Relaxed surfaces of PdO2 (Pa-3)

Miller indices refer to the conventional cell with roughly a = 4.9 Å. A slab's termination, or an adsorbate's site, needn't be the most stable one. Unless it was free, the lattice is the bulk crystal's, which may come from another functional.

A (111) slab (24 O and 12 Pd atoms), relaxed in RPBE with the first 12 atoms held:
36
Lattice="7.0678 0 0 3.5339 6.1209 0 0 0 22.0533" pbc="T T F"
O 7.753 1.644 10.025
O 4.615 4.705 10.025
O 8.835 5.892 10.025
O 7.068 4.081 10.908
Pd 0 0 11.027
Pd 3.534 0 11.027
Pd 1.767 3.06 11.027
Pd 5.301 3.06 11.027
O 3.534 2.04 11.145
O 1.767 0.229 12.028
O 5.986 1.416 12.028
O 2.848 4.476 12.028
O 4.6 0.657 7.156
O 1.803 1.809 7.156
O 4.199 3.655 7.156
O 0 0 7.804
O 7.068 4.081 7.891
Pd 7.18 2.032 8.141
Pd 5.237 5.007 8.141
Pd 8.786 5.202 8.141
Pd 3.534 2.04 8.153
O 2.843 0.337 9.134
O 5.355 2.293 9.134
O 2.404 3.491 9.134
O 8.197 2.63 12.92
O 5.247 3.827 12.92
O 7.759 5.784 12.92
Pd 1.816 0.919 13.912
Pd 5.364 1.113 13.912
Pd 3.421 4.089 13.912
Pd 7.068 4.081 13.9
O 0 0 14.249
O 3.534 2.04 14.163
O 6.403 2.466 14.897
O 8.799 4.312 14.897
O 6.002 5.464 14.897

A (111) slab with OH added as an adsorbate (1 H, 25 O and 12 Pd atoms), relaxed in RPBE with the first 20 atoms held:
38
Lattice="7.0678 0 0 3.5339 6.1209 0 0 0 22.0533" pbc="T T F"
O 4.6 0.657 5.906
O 1.803 1.809 5.906
O 4.199 3.655 5.906
O 0 0 6.554
O 7.068 4.081 6.641
Pd 3.534 2.04 6.903
Pd 7.18 2.032 6.891
Pd 5.237 5.007 6.891
Pd 8.786 5.202 6.891
O 2.843 0.337 7.884
O 5.355 2.293 7.884
O 2.404 3.491 7.884
O 7.753 1.644 8.775
O 4.615 4.705 8.775
O 8.835 5.892 8.775
O 7.068 4.081 9.658
Pd 0 0 9.777
Pd 3.534 0 9.777
Pd 1.767 3.06 9.777
Pd 5.301 3.06 9.777
O 3.546 2.032 10.035
O 2.956 4.43 10.721
O 1.774 0.271 10.779
O 6.086 1.452 10.791
O 5.263 3.919 11.629
O 7.896 5.662 11.642
O 8.185 2.71 11.704
Pd 5.29 1.032 12.64
Pd 1.781 1.034 12.69
Pd 3.515 4.062 12.706
Pd 6.999 4.156 12.668
O 3.592 2.026 12.869
O 10.548 6.106 13.053
O 6.096 2.606 13.749
O 6.045 5.587 13.683
O 8.794 3.808 13.958
H 6.848 2.274 14.295
O 1.648 2.555 14.435

A (111) slab with OH added as an adsorbate (1 H, 25 O and 12 Pd atoms), relaxed in RPBE with the first 20 atoms held:
38
Lattice="7.0678 0 0 3.5339 6.1209 0 0 0 22.0533" pbc="T T F"
O 4.6 0.657 5.906
O 1.803 1.809 5.906
O 4.199 3.655 5.906
O 0 0 6.554
O 7.068 4.081 6.641
Pd 3.534 2.04 6.903
Pd 7.18 2.032 6.891
Pd 5.237 5.007 6.891
Pd 8.786 5.202 6.891
O 2.843 0.337 7.884
O 5.355 2.293 7.884
O 2.404 3.491 7.884
O 7.753 1.644 8.775
O 4.615 4.705 8.775
O 8.835 5.892 8.775
O 7.068 4.081 9.658
Pd 0 0 9.777
Pd 3.534 0 9.777
Pd 1.767 3.06 9.777
Pd 5.301 3.06 9.777
O 3.55 2.051 10.039
O 1.756 0.373 10.716
O 6.092 1.492 10.813
O 2.79 4.532 10.762
O 5.251 3.964 11.61
O 7.733 5.765 11.69
O 8.299 2.733 11.764
Pd 5.339 1.072 12.639
Pd 1.814 0.933 12.666
Pd 3.516 4.066 12.678
Pd 6.983 4.072 12.669
O 3.555 2.04 12.943
O 3.548 6.092 12.972
O 6.325 2.462 13.644
O 5.914 5.447 13.66
O 8.775 4.218 13.898
O 8.69 5.457 14.648
H 9.648 5.679 14.751

A (111) slab with O2H added as an adsorbate (1 H, 26 O and 12 Pd atoms), relaxed in RPBE with the first 20 atoms held:
39
Lattice="7.0678 0 0 3.5339 6.1209 0 0 0 22.0533" pbc="T T F"
O 4.6 0.657 5.906
O 1.803 1.809 5.906
O 4.199 3.655 5.906
O 0 0 6.554
O 7.068 4.081 6.641
Pd 3.534 2.04 6.903
Pd 7.18 2.032 6.891
Pd 5.237 5.007 6.891
Pd 8.786 5.202 6.891
O 2.843 0.337 7.884
O 5.355 2.293 7.884
O 2.404 3.491 7.884
O 7.753 1.644 8.775
O 4.615 4.705 8.775
O 8.835 5.892 8.775
O 7.068 4.081 9.658
Pd 0 0 9.777
Pd 3.534 0 9.777
Pd 1.767 3.06 9.777
Pd 5.301 3.06 9.777
O 3.543 2.037 10.04
O 2.882 4.478 10.741
O 1.761 0.244 10.762
O 6.088 1.456 10.789
O 8.253 2.694 11.723
O 5.251 3.823 11.672
O 7.8 5.751 11.674
Pd 5.346 1.101 12.647
Pd 1.81 0.941 12.659
Pd 3.516 4.084 12.711
Pd 7.02 4.098 12.663
O 3.568 2.037 12.94
O 3.536 6.114 12.999
O 6.325 2.495 13.671
O 5.975 5.482 13.653
O 8.777 4.312 13.858
O 8.853 3.21 14.864
H 7.059 2.886 15.247
O 7.782 3.367 15.752

A (111) slab with O2H added as an adsorbate (1 H, 26 O and 12 Pd atoms), relaxed in RPBE with the first 20 atoms held:
39
Lattice="7.0678 0 0 3.5339 6.1209 0 0 0 22.0533" pbc="T T F"
O 4.6 0.657 5.906
O 1.803 1.809 5.906
O 4.199 3.655 5.906
O 0 0 6.554
O 7.068 4.081 6.641
Pd 3.534 2.04 6.903
Pd 7.18 2.032 6.891
Pd 5.237 5.007 6.891
Pd 8.786 5.202 6.891
O 2.843 0.337 7.884
O 5.355 2.293 7.884
O 2.404 3.491 7.884
O 7.753 1.644 8.775
O 4.615 4.705 8.775
O 8.835 5.892 8.775
O 7.068 4.081 9.658
Pd 0 0 9.777
Pd 3.534 0 9.777
Pd 1.767 3.06 9.777
Pd 5.301 3.06 9.777
O 3.551 2.046 10.042
O 1.76 0.364 10.708
O 6.077 1.494 10.812
O 2.84 4.504 10.754
O 5.271 3.963 11.623
O 7.741 5.741 11.697
O 8.305 2.736 11.756
Pd 1.764 0.996 12.664
Pd 5.357 1.035 12.679
Pd 3.516 4.046 12.676
Pd 7.008 4.022 12.664
O 3.554 6.106 12.916
O 3.536 2.042 12.963
O 6.344 2.459 13.67
O 8.84 4.085 13.833
O 5.91 5.443 13.764
H 6.62 5.813 14.343
O 4.797 0.196 14.562
O 9.035 5.242 14.865

A (111) slab with O2H added as an adsorbate (1 H, 26 O and 12 Pd atoms), relaxed in RPBE with the first 20 atoms held:
39
Lattice="7.0678 0 0 3.5339 6.1209 0 0 0 22.0533" pbc="T T F"
O 4.6 0.657 5.906
O 1.803 1.809 5.906
O 4.199 3.655 5.906
O 0 0 6.554
O 7.068 4.081 6.641
Pd 3.534 2.04 6.903
Pd 7.18 2.032 6.891
Pd 5.237 5.007 6.891
Pd 8.786 5.202 6.891
O 2.843 0.337 7.884
O 5.355 2.293 7.884
O 2.404 3.491 7.884
O 7.753 1.644 8.775
O 4.615 4.705 8.775
O 8.835 5.892 8.775
O 7.068 4.081 9.658
Pd 0 0 9.777
Pd 3.534 0 9.777
Pd 1.767 3.06 9.777
Pd 5.301 3.06 9.777
O 3.538 2.041 10.034
O 1.779 0.206 10.791
O 6.07 1.454 10.784
O 2.805 4.512 10.763
O 5.224 3.857 11.648
O 8.198 2.639 11.68
O 7.77 5.774 11.657
Pd 5.321 1.114 12.636
Pd 3.403 4.055 12.646
Pd 7.044 4.068 12.638
Pd 1.784 0.912 12.706
O 3.542 2.033 12.895
O 10.575 6.105 13.017
O 6.276 2.521 13.638
O 8.784 4.297 13.633
O 6.038 5.427 13.665
O 1.519 1.62 14.627
H 0.283 0.234 14.797
O 0.903 0.712 15.432

A (111) slab (24 O and 12 Pd atoms), relaxed in RPBE with the first 20 atoms held:
36
Lattice="7.0678 0 0 3.5339 6.1209 0 0 0 22.0533" pbc="T T F"
O 4.6 0.657 5.906
O 1.803 1.809 5.906
O 4.199 3.655 5.906
O 0 0 6.554
O 7.068 4.081 6.641
Pd 3.534 2.04 6.903
Pd 7.18 2.032 6.891
Pd 5.237 5.007 6.891
Pd 8.786 5.202 6.891
O 2.843 0.337 7.884
O 5.355 2.293 7.884
O 2.404 3.491 7.884
O 7.753 1.644 8.775
O 4.615 4.705 8.775
O 8.835 5.892 8.775
O 7.068 4.081 9.658
Pd 0 0 9.777
Pd 3.534 0 9.777
Pd 1.767 3.06 9.777
Pd 5.301 3.06 9.777
O 3.534 2.04 10.038
O 1.757 0.155 10.779
O 6.056 1.444 10.779
O 2.79 4.522 10.779
O 8.217 2.632 11.676
O 5.239 3.809 11.676
O 7.748 5.799 11.675
Pd 1.82 0.912 12.653
Pd 5.369 1.119 12.652
Pd 3.414 4.088 12.652
Pd 7.068 4.08 12.652
O 3.534 2.04 12.925
O 3.534 6.12 12.986
O 6.412 2.461 13.644
O 8.798 4.32 13.644
O 5.996 5.458 13.645

A (211) slab (80 O and 40 Pd atoms), relaxed in RPBE with the first 46 atoms held:
120
Lattice="8.6563 0 0 0 14.1356 0 0 0 24.6488" pbc="T T F"
Pd 5.771 0 10.596
Pd 5.771 3.534 10.596
Pd 5.771 7.068 10.596
Pd 5.771 10.602 10.596
O 3.887 0.686 10.992
O 3.887 7.753 10.992
O 1.884 2.453 11.221
O 1.884 9.52 11.221
O 7.655 3.534 11.388
O 7.655 10.602 11.388
Pd 0 1.767 11.616
Pd 0 5.301 11.616
O 3.004 5.301 11.616
O 5.653 5.301 11.616
Pd 0 8.835 11.616
Pd 0 12.369 11.616
O 3.004 12.369 11.616
O 5.653 12.369 11.616
O 1.001 0 11.845
O 1.001 7.068 11.845
O 6.772 1.081 12.012
O 6.772 8.149 12.012
O 4.77 2.848 12.241
O 4.77 9.916 12.241
Pd 2.885 0 12.637
Pd 2.885 3.534 12.637
Pd 2.885 7.068 12.637
Pd 2.885 10.602 12.637
O 1.001 4.219 13.032
O 1.001 11.287 13.032
O 7.655 5.986 13.261
O 7.655 13.054 13.261
O 4.77 0 13.428
O 4.77 7.068 13.428
O 0.118 1.767 13.657
O 2.767 1.767 13.657
Pd 5.771 1.767 13.657
Pd 5.771 5.301 13.657
O 0.118 8.835 13.657
O 2.767 8.835 13.657
Pd 5.771 8.835 13.657
Pd 5.771 12.369 13.657
O 6.772 3.534 13.885
O 6.772 10.602 13.885
O 3.887 4.615 14.053
O 3.887 11.683 14.053
O 6.133 0.209 6.747
O 6.133 7.277 6.747
O 7.749 2.404 7.124
O 7.749 9.472 7.124
O 8.346 5.408 7.522
O 8.346 12.476 7.522
O 2.496 4.51 7.592
O 2.496 11.578 7.592
Pd 5.929 1.951 7.655
Pd 5.929 9.018 7.655
O 4.021 1.604 7.84
O 1.892 3.359 7.766
Pd 6.312 5.728 7.816
O 4.021 8.672 7.84
O 1.892 10.427 7.766
Pd 6.312 12.796 7.816
Pd 8.612 3.58 8.468
Pd 8.612 10.648 8.468
Pd 0.066 7.053 8.617
Pd 0.066 14.121 8.617
O 6.517 3.954 8.741
O 6.517 11.022 8.741
O 2.083 0.002 8.9
O 2.083 7.07 8.9
O 4.764 6.162 9.05
O 4.764 13.23 9.05
O 0.253 1.775 9.527
Pd 2.989 1.804 9.505
Pd 2.909 5.281 9.516
O 0.253 8.843 9.527
Pd 2.989 8.872 9.505
Pd 2.909 12.349 9.516
O 6.131 1.718 9.66
O 3.96 3.551 9.698
O 6.131 8.786 9.66
O 3.96 10.619 9.698
O 0.99 4.68 9.921
O 0.99 11.748 9.921
O 7.588 6.273 10.165
O 7.588 13.341 10.165
O 1.928 6.347 14.286
O 1.928 13.415 14.286
Pd 8.623 3.592 14.729
Pd 0.04 7.026 14.677
Pd 8.623 10.66 14.729
Pd 0.04 14.094 14.677
O 6.898 0.791 15.145
O 6.898 7.859 15.145
O 4.655 2.298 15.278
O 4.655 9.366 15.278
Pd 2.696 1.668 15.7
O 1.755 3.459 15.706
Pd 2.889 5.175 15.735
O 0.013 5.362 15.723
O 5.921 5.375 15.69
Pd 2.696 8.736 15.7
O 1.755 10.527 15.706
Pd 2.889 12.243 15.735
O 0.013 12.429 15.723
O 5.921 12.443 15.69
O 0.97 0.899 16.149
O 0.97 7.967 16.149
O 7.615 3.084 16.374
O 3.601 6.95 16.361
O 7.615 10.151 16.374
O 3.601 14.018 16.361
Pd 5.593 0.137 16.547
Pd 5.593 7.205 16.547
Pd 5.711 3.506 16.554
Pd 5.711 10.574 16.554
O 3.903 4.151 17.076
O 3.903 11.218 17.076
O 5.675 1.732 17.555
O 5.675 8.8 17.555

A (211) slab (80 O and 40 Pd atoms), relaxed in RPBE with the first 64 atoms held:
120
Lattice="8.6563 0 0 0 14.1356 0 0 0 24.6488" pbc="T T F"
O 6.133 0.209 5.497
O 6.133 7.277 5.497
O 7.749 2.404 5.874
O 7.749 9.472 5.874
O 2.496 4.51 6.342
O 8.346 5.408 6.272
O 2.496 11.578 6.342
O 8.346 12.476 6.272
Pd 5.929 1.951 6.405
Pd 5.929 9.018 6.405
O 1.892 3.359 6.516
O 1.892 10.427 6.516
O 4.021 1.604 6.59
Pd 6.312 5.728 6.566
O 4.021 8.672 6.59
Pd 6.312 12.796 6.566
Pd 8.612 3.58 7.218
Pd 8.612 10.648 7.218
Pd 0.066 7.053 7.367
Pd 0.066 14.121 7.367
O 6.517 3.954 7.491
O 6.517 11.022 7.491
O 2.083 0.002 7.65
O 2.083 7.07 7.65
O 4.764 6.162 7.8
O 4.764 13.23 7.8
O 0.253 1.775 8.277
Pd 2.989 1.804 8.255
Pd 2.909 5.281 8.266
O 0.253 8.843 8.277
Pd 2.989 8.872 8.255
Pd 2.909 12.349 8.266
O 6.131 1.718 8.41
O 3.96 3.551 8.448
O 6.131 8.786 8.41
O 3.96 10.619 8.448
O 0.99 4.68 8.671
O 0.99 11.748 8.671
O 7.588 6.273 8.915
O 7.588 13.341 8.915
Pd 5.771 0 9.346
Pd 5.771 3.534 9.346
Pd 5.771 7.068 9.346
Pd 5.771 10.602 9.346
O 3.887 0.686 9.742
O 3.887 7.753 9.742
O 1.884 2.453 9.971
O 1.884 9.52 9.971
O 7.655 3.534 10.138
O 7.655 10.602 10.138
Pd 0 1.767 10.366
Pd 0 5.301 10.366
O 3.004 5.301 10.366
O 5.653 5.301 10.366
Pd 0 8.835 10.366
Pd 0 12.369 10.366
O 3.004 12.369 10.366
O 5.653 12.369 10.366
O 1.001 0 10.595
O 1.001 7.068 10.595
O 6.772 1.081 10.762
O 6.772 8.149 10.762
O 4.77 2.848 10.991
O 4.77 9.916 10.991
Pd 2.859 3.53 11.364
Pd 2.888 7.051 11.379
Pd 2.859 10.598 11.364
Pd 2.888 14.119 11.379
O 1.03 4.274 11.827
O 1.03 11.341 11.827
O 7.635 6.022 11.974
O 7.635 13.09 11.974
O 4.723 7.052 12.348
O 4.723 14.12 12.348
O 0.127 1.788 12.428
O 2.812 1.768 12.355
Pd 5.763 1.751 12.398
Pd 5.764 5.304 12.398
O 2.812 8.836 12.355
Pd 5.763 8.819 12.398
O 0.127 8.856 12.428
Pd 5.764 12.372 12.398
O 6.752 3.549 12.611
O 6.752 10.617 12.611
O 3.932 4.48 12.832
O 3.932 11.548 12.832
O 1.958 6.382 13.055
O 1.958 13.449 13.055
Pd 0.036 7.025 13.426
Pd 0.036 14.093 13.426
Pd 8.611 3.593 13.469
Pd 8.611 10.66 13.469
O 6.902 0.778 13.892
O 6.902 7.846 13.892
O 4.676 2.216 14.063
O 4.676 9.284 14.063
Pd 2.694 1.662 14.424
O 1.75 3.452 14.432
O 5.918 5.373 14.442
Pd 2.694 8.729 14.424
O 1.75 10.52 14.432
O 5.918 12.44 14.442
Pd 2.899 5.164 14.459
O 0.001 5.36 14.457
Pd 2.899 12.232 14.459
O 0.001 12.428 14.457
O 0.973 0.896 14.894
O 0.973 7.964 14.894
O 7.607 3.077 15.111
O 3.596 6.933 15.121
O 7.607 10.145 15.111
O 3.596 14.001 15.121
Pd 5.591 0.132 15.307
Pd 5.708 3.504 15.301
Pd 5.591 7.2 15.307
Pd 5.708 10.572 15.301
O 3.893 4.124 15.804
O 3.893 11.192 15.804
O 5.69 1.72 16.319
O 5.69 8.788 16.319

A (211) slab (80 O and 40 Pd atoms), relaxed in RPBE with the first 56 atoms held:
120
Lattice="8.6563 0 0 0 14.1356 0 0 0 24.6488" pbc="T T F"
O 5.675 1.732 5.844
O 5.675 8.8 5.844
O 3.903 4.151 6.323
O 3.903 11.218 6.323
Pd 5.711 3.506 6.845
Pd 5.711 10.574 6.845
Pd 5.593 0.137 6.851
Pd 5.593 7.205 6.851
O 7.615 3.084 7.025
O 3.601 6.95 7.038
O 7.615 10.151 7.025
O 3.601 14.018 7.038
O 0.97 0.899 7.25
O 0.97 7.967 7.25
Pd 2.696 1.668 7.698
O 1.755 3.459 7.693
Pd 2.889 5.175 7.664
O 0.013 5.362 7.676
O 5.921 5.375 7.709
Pd 2.696 8.736 7.698
O 1.755 10.527 7.693
Pd 2.889 12.243 7.664
O 0.013 12.429 7.676
O 5.921 12.443 7.709
O 4.655 2.298 8.121
O 4.655 9.366 8.121
O 6.898 0.791 8.254
O 6.898 7.859 8.254
Pd 8.623 3.592 8.67
Pd 0.04 7.026 8.721
Pd 8.623 10.66 8.67
Pd 0.04 14.094 8.721
O 1.928 6.347 9.113
O 1.928 13.415 9.113
O 3.887 4.615 9.346
O 3.887 11.683 9.346
O 6.772 3.534 9.514
O 6.772 10.602 9.514
O 0.118 1.767 9.742
O 2.767 1.767 9.742
Pd 5.771 1.767 9.742
Pd 5.771 5.301 9.742
O 0.118 8.835 9.742
O 2.767 8.835 9.742
Pd 5.771 8.835 9.742
Pd 5.771 12.369 9.742
O 4.77 0 9.971
O 4.77 7.068 9.971
O 7.655 5.986 10.138
O 7.655 13.054 10.138
O 1.001 4.219 10.366
O 1.001 11.287 10.366
Pd 2.885 0 10.762
Pd 2.885 3.534 10.762
Pd 2.885 7.068 10.762
Pd 2.885 10.602 10.762
O 4.724 2.724 11.188
O 4.724 9.792 11.188
O 6.812 1.059 11.343
O 6.812 8.127 11.343
O 1.062 0.007 11.716
O 1.062 7.075 11.716
Pd 0.049 1.777 11.78
Pd 0.002 5.313 11.774
O 2.952 5.315 11.772
O 5.547 5.257 11.763
Pd 0.049 8.845 11.78
O 5.547 12.325 11.763
Pd 0.002 12.381 11.774
O 2.952 12.383 11.772
O 1.923 2.478 12.202
O 7.719 3.533 12.18
O 1.923 9.546 12.202
O 7.719 10.6 12.18
O 3.798 0.518 12.503
O 3.798 7.585 12.503
Pd 5.74 7.042 12.729
Pd 5.74 14.11 12.729
Pd 5.752 3.495 12.754
Pd 5.752 10.563 12.754
O 7.551 6.264 13.196
O 7.551 13.332 13.196
O 0.981 4.735 13.504
O 0.981 11.803 13.504
O 6.11 1.685 13.675
O 3.952 3.549 13.676
O 6.11 8.753 13.675
O 3.952 10.617 13.676
O 0.277 1.756 13.863
Pd 2.992 1.815 13.913
Pd 2.914 5.294 13.894
O 0.277 8.824 13.863
Pd 2.992 8.882 13.913
Pd 2.914 12.361 13.894
O 4.783 6.123 14.321
O 4.783 13.19 14.321
O 2.092 0.002 14.577
O 6.504 3.915 14.639
O 2.092 7.07 14.577
O 6.504 10.983 14.639
Pd 0.069 7.031 14.761
Pd 0.069 14.099 14.761
Pd 8.616 3.559 14.899
Pd 8.616 10.627 14.899
O 4.041 1.604 15.559
O 1.898 3.331 15.608
Pd 6.313 5.702 15.561
O 4.041 8.671 15.559
O 1.898 10.399 15.608
Pd 6.313 12.77 15.561
Pd 5.95 1.928 15.704
Pd 5.95 8.996 15.704
O 2.505 4.477 15.8
O 2.505 11.545 15.8
O 8.337 5.384 15.85
O 8.337 12.452 15.85
O 7.767 2.368 16.235
O 7.767 9.436 16.235
O 6.135 0.186 16.621
O 6.135 7.254 16.621

A (211) slab with OH added as an adsorbate (1 H, 81 O and 40 Pd atoms), relaxed in RPBE with the first 64 atoms held:
122
Lattice="8.6563 0 0 0 14.1356 0 0 0 24.6488" pbc="T T F"
O 6.133 0.209 5.497
O 6.133 7.277 5.497
O 7.749 2.404 5.874
O 7.749 9.472 5.874
O 2.496 4.51 6.342
O 8.346 5.408 6.272
O 2.496 11.578 6.342
O 8.346 12.476 6.272
Pd 5.929 1.951 6.405
Pd 5.929 9.018 6.405
O 1.892 3.359 6.516
O 1.892 10.427 6.516
O 4.021 1.604 6.59
Pd 6.312 5.728 6.566
O 4.021 8.672 6.59
Pd 6.312 12.796 6.566
Pd 8.612 3.58 7.218
Pd 8.612 10.648 7.218
Pd 0.066 7.053 7.367
Pd 0.066 14.121 7.367
O 6.517 3.954 7.491
O 6.517 11.022 7.491
O 2.083 0.002 7.65
O 2.083 7.07 7.65
O 4.764 6.162 7.8
O 4.764 13.23 7.8
O 0.253 1.775 8.277
Pd 2.989 1.804 8.255
Pd 2.909 5.281 8.266
O 0.253 8.843 8.277
Pd 2.989 8.872 8.255
Pd 2.909 12.349 8.266
O 6.131 1.718 8.41
O 3.96 3.551 8.448
O 6.131 8.786 8.41
O 3.96 10.619 8.448
O 0.99 4.68 8.671
O 0.99 11.748 8.671
O 7.588 6.273 8.915
O 7.588 13.341 8.915
Pd 5.771 0 9.346
Pd 5.771 3.534 9.346
Pd 5.771 7.068 9.346
Pd 5.771 10.602 9.346
O 3.887 0.686 9.742
O 3.887 7.753 9.742
O 1.884 2.453 9.971
O 1.884 9.52 9.971
O 7.655 3.534 10.138
O 7.655 10.602 10.138
Pd 0 1.767 10.366
Pd 0 5.301 10.366
O 3.004 5.301 10.366
O 5.653 5.301 10.366
Pd 0 8.835 10.366
Pd 0 12.369 10.366
O 3.004 12.369 10.366
O 5.653 12.369 10.366
O 1.001 0 10.595
O 1.001 7.068 10.595
O 6.772 1.081 10.762
O 6.772 8.149 10.762
O 4.77 2.848 10.991
O 4.77 9.916 10.991
Pd 2.852 3.53 11.364
Pd 2.874 7.059 11.414
Pd 2.866 10.59 11.385
Pd 2.881 14.124 11.372
O 1.029 4.269 11.833
O 1.032 11.33 11.833
O 7.642 5.995 11.968
O 7.638 13.088 11.974
O 4.711 -0.001 12.339
O 0.16 1.788 12.424
O 2.836 1.768 12.356
Pd 5.759 1.753 12.392
Pd 5.776 5.24 12.377
O 4.776 7.039 12.432
O 2.912 8.844 12.427
O 0.179 8.864 12.405
Pd 5.816 8.853 12.393
Pd 5.76 12.41 12.383
O 6.768 3.518 12.556
O 3.904 4.491 12.827
O 6.682 10.644 12.78
O 3.96 11.513 12.868
O 1.933 13.446 13.039
O 1.915 6.391 13.062
Pd 0.02 7.033 13.402
Pd 0.017 14.106 13.428
Pd 8.593 3.576 13.472
Pd 8.616 10.667 13.474
O 6.908 0.841 13.892
O 6.932 7.912 13.852
O 4.66 2.237 14.052
Pd 2.667 1.64 14.429
O 1.703 3.396 14.43
O 5.953 5.282 14.391
O 4.734 9.095 14.428
O 1.753 10.542 14.444
Pd 2.871 12.267 14.444
O 5.955 12.628 14.446
Pd 2.787 5.116 14.465
O 0.037 5.371 14.477
Pd 2.623 8.695 14.506
O 8.648 12.436 14.465
Pd 5.286 7.169 14.673
O 0.951 0.872 14.911
O 0.843 8.084 14.857
O 7.573 3.085 15.116
O 3.573 14.035 15.111
O 3.392 6.893 15.189
O 7.522 10.299 15.183
Pd 5.583 0.216 15.329
Pd 5.655 3.499 15.311
Pd 5.724 10.818 15.295
O 3.829 4.112 15.806
O 3.933 11.291 15.78
O 5.639 1.779 16.37
O 5.824 7.159 16.628
H 7.606 6.549 16.709
O 7.169 7.425 16.828

A (211) slab with OH added as an adsorbate (1 H, 81 O and 40 Pd atoms), relaxed in RPBE with the first 64 atoms held:
122
Lattice="8.6563 0 0 0 14.1356 0 0 0 24.6488" pbc="T T F"
O 6.133 0.209 5.497
O 6.133 7.277 5.497
O 7.749 2.404 5.874
O 7.749 9.472 5.874
O 2.496 4.51 6.342
O 8.346 5.408 6.272
O 2.496 11.578 6.342
O 8.346 12.476 6.272
Pd 5.929 1.951 6.405
Pd 5.929 9.018 6.405
O 1.892 3.359 6.516
O 1.892 10.427 6.516
O 4.021 1.604 6.59
Pd 6.312 5.728 6.566
O 4.021 8.672 6.59
Pd 6.312 12.796 6.566
Pd 8.612 3.58 7.218
Pd 8.612 10.648 7.218
Pd 0.066 7.053 7.367
Pd 0.066 14.121 7.367
O 6.517 3.954 7.491
O 6.517 11.022 7.491
O 2.083 0.002 7.65
O 2.083 7.07 7.65
O 4.764 6.162 7.8
O 4.764 13.23 7.8
O 0.253 1.775 8.277
Pd 2.989 1.804 8.255
Pd 2.909 5.281 8.266
O 0.253 8.843 8.277
Pd 2.989 8.872 8.255
Pd 2.909 12.349 8.266
O 6.131 1.718 8.41
O 3.96 3.551 8.448
O 6.131 8.786 8.41
O 3.96 10.619 8.448
O 0.99 4.68 8.671
O 0.99 11.748 8.671
O 7.588 6.273 8.915
O 7.588 13.341 8.915
Pd 5.771 0 9.346
Pd 5.771 3.534 9.346
Pd 5.771 7.068 9.346
Pd 5.771 10.602 9.346
O 3.887 0.686 9.742
O 3.887 7.753 9.742
O 1.884 2.453 9.971
O 1.884 9.52 9.971
O 7.655 3.534 10.138
O 7.655 10.602 10.138
Pd 0 1.767 10.366
Pd 0 5.301 10.366
O 3.004 5.301 10.366
O 5.653 5.301 10.366
Pd 0 8.835 10.366
Pd 0 12.369 10.366
O 3.004 12.369 10.366
O 5.653 12.369 10.366
O 1.001 0 10.595
O 1.001 7.068 10.595
O 6.772 1.081 10.762
O 6.772 8.149 10.762
O 4.77 2.848 10.991
O 4.77 9.916 10.991
Pd 2.866 3.522 11.384
Pd 2.881 7.056 11.373
Pd 2.854 10.597 11.364
Pd 2.871 14.126 11.414
O 1.03 4.26 11.832
O 1.03 11.339 11.832
O 7.637 6.021 11.974
O 7.641 13.068 11.967
O 4.712 7.068 12.341
O 0.174 1.795 12.407
O 2.907 1.775 12.421
Pd 5.814 1.786 12.395
Pd 5.759 5.343 12.382
O 2.837 8.836 12.357
Pd 5.76 8.822 12.391
O 0.159 8.852 12.422
Pd 5.778 12.307 12.378
O 4.778 14.106 12.44
O 6.771 10.586 12.55
O 6.682 3.576 12.777
O 3.903 11.564 12.826
O 3.96 4.446 12.867
O 1.932 6.376 13.038
O 1.916 13.464 13.066
Pd 0.018 7.037 13.427
Pd 0.018 14.096 13.406
Pd 8.615 3.598 13.473
Pd 8.596 10.641 13.465
O 6.932 0.843 13.862
O 6.91 7.909 13.892
O 4.662 9.312 14.053
O 4.73 2.031 14.405
O 1.749 3.474 14.443
Pd 2.871 5.2 14.443
O 5.956 5.56 14.444
Pd 2.67 8.706 14.43
O 1.706 10.459 14.429
O 5.959 12.352 14.387
Pd 2.614 1.627 14.501
O 8.648 5.368 14.466
Pd 2.781 12.179 14.468
O 0.043 12.427 14.461
Pd 5.279 0.105 14.665
O 0.838 1.014 14.862
O 0.953 7.936 14.911
O 3.573 6.968 15.115
O 7.575 10.14 15.103
O 7.519 3.224 15.182
O 3.391 13.955 15.188
Pd 5.723 3.749 15.292
Pd 5.583 7.285 15.326
Pd 5.662 10.57 15.31
O 3.932 4.221 15.776
O 3.842 11.199 15.82
O 5.641 8.849 16.369
O 5.953 0.146 16.564
O 5.069 0.756 17.451
H 4.473 0.019 17.717
